Relaxed structures from a DFT study of these cases:
- bis(acetylacetonato)dicarbonylruthenium adsorbed on bare Ru(0001)
- the reaction Ru(acac)2(CO)2 → Ru(acac)2(CO)* + CO* (Ru(acac)2(CO)2 = bis(acetylacetonato)dicarbonylruthenium) on bare Ru(0001)
- the reaction Ru(acac)2(CO)2 → C12H13O6Ru* + H* (by C-H scission; Ru(acac)2(CO)2 = bis(acetylacetonato)dicarbonylruthenium) on bare Ru(0001)
- the reaction Ru(acac)2(CO)2 → Ru(acac)(CO)2* + acac* (Ru(acac)2(CO)2 = bis(acetylacetonato)dicarbonylruthenium) on bare Ru(0001)

They can include metastable forms and reference structures, such as a clean host or a free molecule. Learned potentials proposed many of the starting structures, and made any amorphous part.

A slab (C12H14O6Ru101), relaxed in r2SCAN+rVV10 with the first 50 atoms held:
133
Lattice="13.485 0 0 -6.7425 11.6784 0 0 0 30" pbc="T T F"
Ru 0 1.557 6
Ru 2.697 1.557 6
Ru 5.394 1.557 6
Ru 8.091 1.557 6
Ru 10.788 1.557 6
Ru -1.348 3.893 6
Ru 1.348 3.893 6
Ru 4.045 3.893 6
Ru 6.742 3.893 6
Ru 9.44 3.893 6
Ru -2.697 6.228 6
Ru 0 6.228 6
Ru 2.697 6.228 6
Ru 5.394 6.228 6
Ru 8.091 6.228 6
Ru -4.045 8.564 6
Ru -1.348 8.564 6
Ru 1.348 8.564 6
Ru 4.045 8.564 6
Ru 6.742 8.564 6
Ru -5.394 10.9 6
Ru -2.697 10.9 6
Ru 0 10.9 6
Ru 2.697 10.9 6
Ru 5.394 10.9 6
Ru 1.348 0.779 8.126
Ru 4.045 0.779 8.126
Ru 6.742 0.779 8.126
Ru 9.44 0.779 8.126
Ru 12.136 0.779 8.126
Ru 0 3.114 8.126
Ru 2.697 3.114 8.126
Ru 5.394 3.114 8.126
Ru 8.091 3.114 8.126
Ru 10.788 3.114 8.126
Ru -1.348 5.45 8.126
Ru 1.348 5.45 8.126
Ru 4.045 5.45 8.126
Ru 6.742 5.45 8.126
Ru 9.44 5.45 8.126
Ru -2.697 7.786 8.126
Ru 0 7.786 8.126
Ru 2.697 7.786 8.126
Ru 5.394 7.786 8.126
Ru 8.091 7.786 8.126
Ru -4.045 10.121 8.126
Ru -1.348 10.121 8.126
Ru 1.348 10.121 8.126
Ru 4.045 10.121 8.126
Ru 6.742 10.121 8.126
Ru 0.002 1.553 10.228
Ru 2.695 1.552 10.248
Ru 5.378 1.564 10.243
Ru -1.355 3.898 10.239
Ru 4.027 3.902 10.24
Ru -2.699 6.233 10.231
Ru 8.079 6.227 10.232
Ru -4.045 8.55 10.242
Ru -5.404 10.905 10.244
Ru -2.694 10.901 10.245
Ru 5.396 10.898 10.245
Ru 8.086 1.556 10.266
Ru 10.799 1.554 10.27
Ru 1.351 3.892 10.255
Ru 6.758 3.893 10.257
Ru 9.436 3.89 10.263
Ru -0.003 6.23 10.261
Ru 2.698 6.235 10.256
Ru 5.394 6.221 10.252
Ru -1.355 8.563 10.258
Ru 1.349 8.563 10.258
Ru 4.042 8.559 10.253
Ru 6.749 8.565 10.253
Ru -0.001 10.89 10.253
Ru 2.691 10.905 10.28
Ru 6.604 0.717 12.319
Ru 1.374 0.776 12.294
Ru 4.011 0.757 12.294
Ru 0.047 3.132 12.276
Ru 2.681 3.108 12.29
Ru 10.82 3.143 12.315
Ru 5.344 3.166 12.33
Ru 1.342 5.446 12.293
Ru -1.321 5.473 12.286
Ru 4.027 5.475 12.291
Ru 6.733 5.483 12.289
Ru -2.69 7.798 12.301
Ru -0.011 7.774 12.298
Ru 2.706 7.77 12.294
Ru 5.401 7.766 12.292
Ru 8.072 7.811 12.293
Ru -4.05 10.118 12.295
Ru -1.389 10.112 12.29
Ru 4.078 10.067 12.292
Ru 6.788 10.096 12.283
Ru 9.531 0.753 12.36
Ru 12.18 0.76 12.422
Ru 8.074 3.115 12.397
Ru 9.418 5.47 12.422
Ru 1.337 10.104 12.365
C 6.775 2.711 14.045
Ru 7.859 1.176 14.267
C 9.398 5.604 14.29
C 11.325 0.281 14.441
O 10.057 0.696 14.363
O 11.162 3.257 14.391
O 5.833 3.327 14.528
H 4.147 9.821 14.516
O 1.207 10.635 14.49
C 12.401 1.234 14.599
C -1.327 2.631 14.851
H 0.278 8.15 14.914
H 2.034 8.162 14.936
H -0.167 0.84 15.025
H 5.769 10.261 15.11
C 4.732 10.593 15.058
O 9.386 5.674 15.441
C 1.149 8.49 15.496
H -0.483 4.428 15.637
C 1.12 9.975 15.593
H 0.607 3.012 15.71
C -0.425 3.354 15.805
H 4.296 10.621 16.066
O 7.578 1.22 16.291
H 1.133 8.01 16.473
H -0.758 3.137 16.827
C 0.988 10.577 16.844
C 7.591 0.265 17.129
H 0.945 9.905 17.689
C 7.415 0.698 18.557
H 6.444 1.188 18.659
H 8.173 1.444 18.798
H 0.735 11.546 19.256

A slab (C12H14O6Ru101), relaxed in r2SCAN+rVV10 with the first 50 atoms held:
133
Lattice="13.485 0 0 -6.7425 11.6784 0 0 0 30" pbc="T T F"
Ru 0 1.557 6
Ru 2.697 1.557 6
Ru 5.394 1.557 6
Ru 8.091 1.557 6
Ru 10.788 1.557 6
Ru -1.348 3.893 6
Ru 1.348 3.893 6
Ru 4.045 3.893 6
Ru 6.742 3.893 6
Ru 9.44 3.893 6
Ru -2.697 6.228 6
Ru 0 6.228 6
Ru 2.697 6.228 6
Ru 5.394 6.228 6
Ru 8.091 6.228 6
Ru -4.045 8.564 6
Ru -1.348 8.564 6
Ru 1.348 8.564 6
Ru 4.045 8.564 6
Ru 6.742 8.564 6
Ru -5.394 10.9 6
Ru -2.697 10.9 6
Ru 0 10.9 6
Ru 2.697 10.9 6
Ru 5.394 10.9 6
Ru 1.348 0.779 8.126
Ru 4.045 0.779 8.126
Ru 6.742 0.779 8.126
Ru 9.44 0.779 8.126
Ru 12.136 0.779 8.126
Ru 0 3.114 8.126
Ru 2.697 3.114 8.126
Ru 5.394 3.114 8.126
Ru 8.091 3.114 8.126
Ru 10.788 3.114 8.126
Ru -1.348 5.45 8.126
Ru 1.348 5.45 8.126
Ru 4.045 5.45 8.126
Ru 6.742 5.45 8.126
Ru 9.44 5.45 8.126
Ru -2.697 7.786 8.126
Ru 0 7.786 8.126
Ru 2.697 7.786 8.126
Ru 5.394 7.786 8.126
Ru 8.091 7.786 8.126
Ru -4.045 10.121 8.126
Ru -1.348 10.121 8.126
Ru 1.348 10.121 8.126
Ru 4.045 10.121 8.126
Ru 6.742 10.121 8.126
Ru 2.691 1.556 10.248
Ru 8.077 1.563 10.241
Ru 10.785 1.565 10.24
Ru 6.749 3.89 10.244
Ru 9.442 3.901 10.236
Ru -0.006 6.228 10.249
Ru -4.043 8.567 10.25
Ru 1.34 8.564 10.244
Ru 6.745 8.573 10.243
Ru 2.699 10.885 10.231
Ru 0 1.558 10.26
Ru 5.394 1.561 10.264
Ru -1.347 3.899 10.253
Ru 1.356 3.894 10.263
Ru 4.037 3.878 10.254
Ru -2.701 6.233 10.253
Ru 2.694 6.231 10.266
Ru 5.4 6.227 10.261
Ru 8.09 6.219 10.257
Ru -1.354 8.563 10.252
Ru 4.048 8.567 10.255
Ru -5.397 10.9 10.253
Ru -2.701 10.897 10.252
Ru -0.008 10.897 10.255
Ru 5.397 10.906 10.252
Ru 6.699 0.726 12.289
Ru 9.383 0.735 12.255
Ru 1.383 0.757 12.297
Ru 4.023 0.761 12.302
Ru 0.043 3.141 12.325
Ru 2.698 3.103 12.294
Ru 5.364 3.126 12.33
Ru 10.771 3.152 12.299
Ru 4.023 5.448 12.309
Ru -1.347 5.492 12.289
Ru 1.339 5.466 12.298
Ru 6.761 5.485 12.293
Ru 9.438 5.5 12.295
Ru -2.705 7.782 12.305
Ru -0.008 7.776 12.304
Ru 2.674 7.765 12.312
Ru 5.419 7.77 12.308
Ru 8.091 7.791 12.303
Ru -4.053 10.123 12.304
Ru -1.352 10.122 12.302
Ru 1.311 10.093 12.281
Ru 4.038 10.093 12.341
Ru 6.781 10.102 12.293
Ru 12.147 0.782 12.353
Ru 8.131 3.099 12.458
H 4.044 6.986 13.388
C 7.154 3.115 14.077
O 9.394 0.512 14.327
H -0.031 3.666 14.32
O 10.794 2.969 14.4
C 3.855 11.608 14.423
C 11.797 0.732 14.527
C 11.851 2.153 14.5
O 6.041 3.326 14.515
C 3.897 10.186 14.527
H 2.981 9.723 14.883
H 4.811 9.758 14.931
H 12.659 0.234 14.957
C -0.393 2.832 14.985
H 0.424 2.138 15.164
Ru 8.874 2.418 15.155
O 7.287 1.383 15.898
H -0.642 3.378 15.902
H -0.682 10.682 15.887
C 8.59 4.012 15.995
O 8.448 5.014 16.541
C 7.395 0.415 16.718
O 10.063 1.716 16.684
C -0.587 11.257 16.815
H 5.28 0.224 16.876
C 8.52 0.089 17.484
C 9.745 0.755 17.462
H -0.56 10.57 17.658
H 4.917 11.585 17.799
H 1.679 10.94 18.171
C 10.843 0.33 18.391
H 11.241 1.203 18.91
H 3.767 11.268 19.114

A slab (C12H14O6Ru101), relaxed in r2SCAN+rVV10 with the first 50 atoms held:
133
Lattice="13.485 0 0 -6.7425 11.6784 0 0 0 30" pbc="T T F"
Ru 0 1.557 6
Ru 2.697 1.557 6
Ru 5.394 1.557 6
Ru 8.091 1.557 6
Ru 10.788 1.557 6
Ru -1.348 3.893 6
Ru 1.348 3.893 6
Ru 4.045 3.893 6
Ru 6.742 3.893 6
Ru 9.44 3.893 6
Ru -2.697 6.228 6
Ru 0 6.228 6
Ru 2.697 6.228 6
Ru 5.394 6.228 6
Ru 8.091 6.228 6
Ru -4.045 8.564 6
Ru -1.348 8.564 6
Ru 1.348 8.564 6
Ru 4.045 8.564 6
Ru 6.742 8.564 6
Ru -5.394 10.9 6
Ru -2.697 10.9 6
Ru 0 10.9 6
Ru 2.697 10.9 6
Ru 5.394 10.9 6
Ru 1.348 0.779 8.126
Ru 4.045 0.779 8.126
Ru 6.742 0.779 8.126
Ru 9.44 0.779 8.126
Ru 12.136 0.779 8.126
Ru 0 3.114 8.126
Ru 2.697 3.114 8.126
Ru 5.394 3.114 8.126
Ru 8.091 3.114 8.126
Ru 10.788 3.114 8.126
Ru -1.348 5.45 8.126
Ru 1.348 5.45 8.126
Ru 4.045 5.45 8.126
Ru 6.742 5.45 8.126
Ru 9.44 5.45 8.126
Ru -2.697 7.786 8.126
Ru 0 7.786 8.126
Ru 2.697 7.786 8.126
Ru 5.394 7.786 8.126
Ru 8.091 7.786 8.126
Ru -4.045 10.121 8.126
Ru -1.348 10.121 8.126
Ru 1.348 10.121 8.126
Ru 4.045 10.121 8.126
Ru 6.742 10.121 8.126
Ru -0.002 1.554 10.246
Ru 2.677 1.571 10.231
Ru 5.391 1.57 10.208
Ru 9.437 3.893 10.245
Ru -2.7 6.242 10.248
Ru -4.044 8.56 10.25
Ru 4.051 8.565 10.244
Ru -5.398 10.898 10.25
Ru -2.694 10.886 10.224
Ru 0.004 10.896 10.244
Ru 10.786 1.547 10.276
Ru 8.094 1.563 10.255
Ru -1.339 3.884 10.253
Ru 1.357 3.894 10.26
Ru 4.044 3.898 10.268
Ru 6.742 3.872 10.279
Ru 0.007 6.231 10.269
Ru 2.697 6.223 10.256
Ru 5.393 6.231 10.26
Ru 8.082 6.23 10.261
Ru -1.344 8.562 10.26
Ru 1.348 8.566 10.262
Ru 6.741 8.566 10.252
Ru 2.69 10.9 10.257
Ru 5.396 10.897 10.25
Ru 4.044 0.726 12.212
Ru 1.335 0.755 12.283
Ru 9.473 0.752 12.298
Ru 12.154 0.769 12.306
Ru 0.01 3.091 12.288
Ru 5.397 3.106 12.343
Ru 8.128 3.14 12.349
Ru 10.824 3.106 12.294
Ru -1.358 5.443 12.311
Ru 1.332 5.471 12.299
Ru 4.04 5.496 12.306
Ru 6.735 5.481 12.286
Ru 9.454 5.482 12.287
Ru -2.706 7.819 12.293
Ru 0.017 7.776 12.305
Ru 2.702 7.789 12.299
Ru 5.396 7.791 12.301
Ru 8.084 7.793 12.304
Ru -4.066 10.1 12.292
Ru 1.377 10.072 12.303
Ru 4.048 10.117 12.301
Ru 6.745 10.122 12.302
Ru 6.789 0.725 12.413
Ru 2.681 3.1 12.419
Ru -1.377 10.151 12.367
O -2.676 4.724 13.933
C 7.166 0.502 14.317
O 8.306 3.372 14.407
Ru 5.096 0.494 14.46
O 5.138 2.613 14.49
C 4.077 3.404 14.57
C 2.739 2.906 14.682
H 3.638 5.526 14.804
C -1.621 10.342 14.841
H 1.999 3.665 14.926
H 5.376 5.102 14.861
C 4.37 4.774 15.125
O 7.924 0.405 15.219
C 2.43 1.613 15.233
C -2.698 4.843 15.243
O 3.262 0.687 15.438
H 0.331 2.114 15.381
H -1.574 6.627 15.429
H 0.708 0.377 15.475
H -0.616 5.161 15.463
O -1.624 9.36 15.465
C 8.61 3.634 15.597
C 1.042 1.377 15.753
C -1.555 5.602 15.817
C 9.78 4.323 16.02
H 6.681 2.994 16.242
H 4.303 4.714 16.22
C 7.662 3.178 16.672
H 1.077 1.421 16.846
H -1.575 5.626 16.904
H 8.03 2.236 17.088
H 9.874 4.48 17.087
H 7.603 3.906 17.481

A slab (C12H14O6Ru101), relaxed in r2SCAN+rVV10 with the first 50 atoms held:
133
Lattice="13.485 0 0 -6.7425 11.6784 0 0 0 30" pbc="T T F"
Ru 0 1.557 6
Ru 2.697 1.557 6
Ru 5.394 1.557 6
Ru 8.091 1.557 6
Ru 10.788 1.557 6
Ru -1.349 3.893 6
Ru 1.348 3.893 6
Ru 4.045 3.893 6
Ru 6.742 3.893 6
Ru 9.439 3.893 6
Ru -2.697 6.229 6
Ru 0 6.229 6
Ru 2.697 6.229 6
Ru 5.394 6.229 6
Ru 8.091 6.229 6
Ru -4.046 8.564 6
Ru -1.349 8.564 6
Ru 1.348 8.564 6
Ru 4.045 8.564 6
Ru 6.742 8.564 6
Ru -5.394 10.9 6
Ru -2.697 10.9 6
Ru 0 10.9 6
Ru 2.697 10.9 6
Ru 5.394 10.9 6
Ru 1.348 0.779 8.126
Ru 4.045 0.779 8.126
Ru 6.742 0.779 8.126
Ru 9.439 0.779 8.126
Ru 12.136 0.779 8.126
Ru 0 3.114 8.126
Ru 2.697 3.114 8.126
Ru 5.394 3.114 8.126
Ru 8.091 3.114 8.126
Ru 10.788 3.114 8.126
Ru -1.349 5.45 8.126
Ru 1.348 5.45 8.126
Ru 4.045 5.45 8.126
Ru 6.742 5.45 8.126
Ru 9.439 5.45 8.126
Ru -2.697 7.786 8.126
Ru 0 7.786 8.126
Ru 2.697 7.786 8.126
Ru 5.394 7.786 8.126
Ru 8.091 7.786 8.126
Ru -4.046 10.121 8.126
Ru -1.349 10.121 8.126
Ru 1.348 10.121 8.126
Ru 4.045 10.121 8.126
Ru 6.742 10.121 8.126
Ru 0.001 1.55 10.209
Ru 2.698 1.562 10.232
Ru 8.094 1.562 10.245
Ru 4.048 3.909 10.247
Ru 9.43 3.9 10.245
Ru -1.349 8.563 10.247
Ru -5.387 10.89 10.246
Ru 0.008 10.897 10.244
Ru 2.699 10.901 10.237
Ru 5.391 1.555 10.251
Ru 10.789 1.554 10.253
Ru -1.339 3.89 10.283
Ru 1.335 3.89 10.274
Ru 6.741 3.893 10.256
Ru -2.694 6.234 10.256
Ru 0 6.224 10.253
Ru 2.687 6.227 10.268
Ru 5.392 6.232 10.258
Ru 8.091 6.234 10.253
Ru -4.044 8.56 10.251
Ru 1.344 8.569 10.253
Ru 4.049 8.555 10.251
Ru 6.746 8.571 10.261
Ru -2.702 10.896 10.253
Ru 5.392 10.899 10.273
Ru 1.4 0.776 12.317
Ru 4.062 0.752 12.279
Ru 6.71 0.797 12.285
Ru 2.757 3.127 12.326
Ru 5.418 3.126 12.287
Ru 8.051 3.146 12.288
Ru 10.744 3.173 12.302
Ru -1.366 5.483 12.305
Ru 1.345 5.474 12.31
Ru 4.052 5.471 12.297
Ru 6.746 5.45 12.299
Ru 9.426 5.472 12.295
Ru 2.69 7.747 12.293
Ru -2.697 7.795 12.307
Ru -0.007 7.784 12.297
Ru 5.402 7.753 12.295
Ru 8.103 7.778 12.298
Ru -4.012 10.103 12.293
Ru -1.349 10.118 12.299
Ru 1.306 10.116 12.289
Ru 4.029 10.077 12.308
Ru 12.07 0.736 12.35
Ru 9.366 0.805 12.415
Ru -0.028 3.149 12.422
Ru 6.775 10.138 12.37
C 1.878 1.696 14.119
O 11.462 0.7 14.347
C 10.202 1.196 14.397
Ru 0.021 1.303 14.411
O 3.588 9.88 14.374
O 2.827 2.37 14.482
C -0.193 3.307 14.453
H 10.629 3.346 14.522
O 6.802 10.747 14.523
C 9.114 0.246 14.564
H 5.607 8.374 14.832
C 2.592 10.524 14.825
H 7.362 8.194 14.938
H 8.206 0.654 14.997
C 10.082 2.542 15.057
H 9.043 2.86 15.148
O -0.347 4.125 15.288
C 6.483 8.594 15.459
H 1.647 8.752 15.555
C 6.614 10.072 15.606
C 1.686 9.816 15.786
H 0.682 10.239 15.776
H 10.554 2.5 16.047
H 6.365 8.09 16.416
O 0.014 1.31 16.492
H 2.097 9.936 16.795
C 6.543 10.633 16.88
C -0.108 0.306 17.256
H 6.416 9.928 17.689
C -0.157 0.649 18.72
H 12.554 1.399 18.886
H 0.793 1.107 19.004
H 6.402 11.46 19.349
